Relaxed surfaces of KTiW2N12Si6 (P-62m)

Miller indices refer to the conventional cell with roughly a = 5.0 Å, c = 12.0 Å. A slab's termination, or an adsorbate's site, needn't be the most stable one. Unless it was free, the lattice is the bulk crystal's, which may come from another functional.

A (0001) slab with O added as an adsorbate (2 K, 24 N, 1 O, 12 Si, 2 Ti and 4 W atoms), relaxed in r2SCAN with the first 31 atoms held:
45
Lattice="5.0281 0 0 0 8.709 0 0 0 27.5429" pbc="T T F"
K 5.014 0 6.743
N 3.357 0 9.021
N 0.832 1.438 9.014
N 3.356 2.895 9.024
N 0.84 4.354 9.019
N 3.356 5.814 9.024
N 0.832 7.271 9.014
Si 1.679 0 9.614
Si 4.187 1.462 9.613
Si 1.679 2.911 9.568
Si 4.192 4.354 9.565
Si 1.679 5.798 9.568
Si 4.187 7.247 9.613
N 1.691 0 11.301
N 4.186 1.454 11.301
N 1.667 2.88 11.273
N 4.205 4.354 11.273
N 1.667 5.829 11.273
N 4.186 7.255 11.301
Ti 0.001 0 12.544
W 2.515 1.451 12.529
W 0.001 2.903 12.514
Ti 2.515 4.354 12.499
W 0.001 5.806 12.514
W 2.515 7.258 12.529
N 1.672 2.901 13.742
N 4.205 4.354 13.742
N 1.672 5.808 13.742
N 1.691 0 13.77
N 4.182 1.474 13.77
N 4.182 7.235 13.77
Si 1.677 0 15.508
Si 4.184 1.482 15.51
Si 1.684 2.928 15.488
Si 1.684 5.781 15.488
Si 4.184 7.227 15.51
N 3.359 0 15.985
N 0.839 1.463 15.987
N 0.839 7.246 15.987
N 3.332 2.89 16.058
N 0.87 4.354 16.069
N 3.332 5.819 16.058
Si 4.185 4.354 16.656
O 4.203 4.354 18.234
K 1.673 4.354 18.889

A (0001) slab (2 K, 24 N, 12 Si, 2 Ti and 4 W atoms), relaxed in r2SCAN with the first 31 atoms held:
44
Lattice="5.0281 0 0 0 8.709 0 0 0 27.5429" pbc="T T F"
K 5.014 0 6.743
N 3.357 0 9.021
N 0.832 1.438 9.014
N 3.356 2.895 9.024
N 0.84 4.354 9.019
N 3.356 5.814 9.024
N 0.832 7.271 9.014
Si 1.679 0 9.614
Si 4.187 1.462 9.613
Si 1.679 2.911 9.568
Si 4.192 4.354 9.565
Si 1.679 5.798 9.568
Si 4.187 7.247 9.613
N 1.691 0 11.301
N 4.186 1.454 11.301
N 1.667 2.88 11.273
N 4.205 4.354 11.273
N 1.667 5.829 11.273
N 4.186 7.255 11.301
Ti 0.001 0 12.544
W 2.515 1.451 12.529
W 0.001 2.903 12.514
Ti 2.515 4.354 12.499
W 0.001 5.806 12.514
W 2.515 7.258 12.529
N 1.672 2.901 13.742
N 4.205 4.354 13.742
N 1.672 5.808 13.742
N 1.691 0 13.77
N 4.182 1.474 13.77
N 4.182 7.235 13.77
Si 1.672 2.892 15.43
Si 4.192 4.354 15.429
Si 1.672 5.817 15.43
Si 1.678 0 15.477
Si 4.193 1.444 15.474
Si 4.193 7.265 15.474
N 3.354 0 16.025
N 0.842 1.46 16.019
N 3.346 2.917 16.029
N 0.843 4.354 16.021
N 3.346 5.792 16.029
N 0.842 7.249 16.019
K 2.497 4.354 18.297
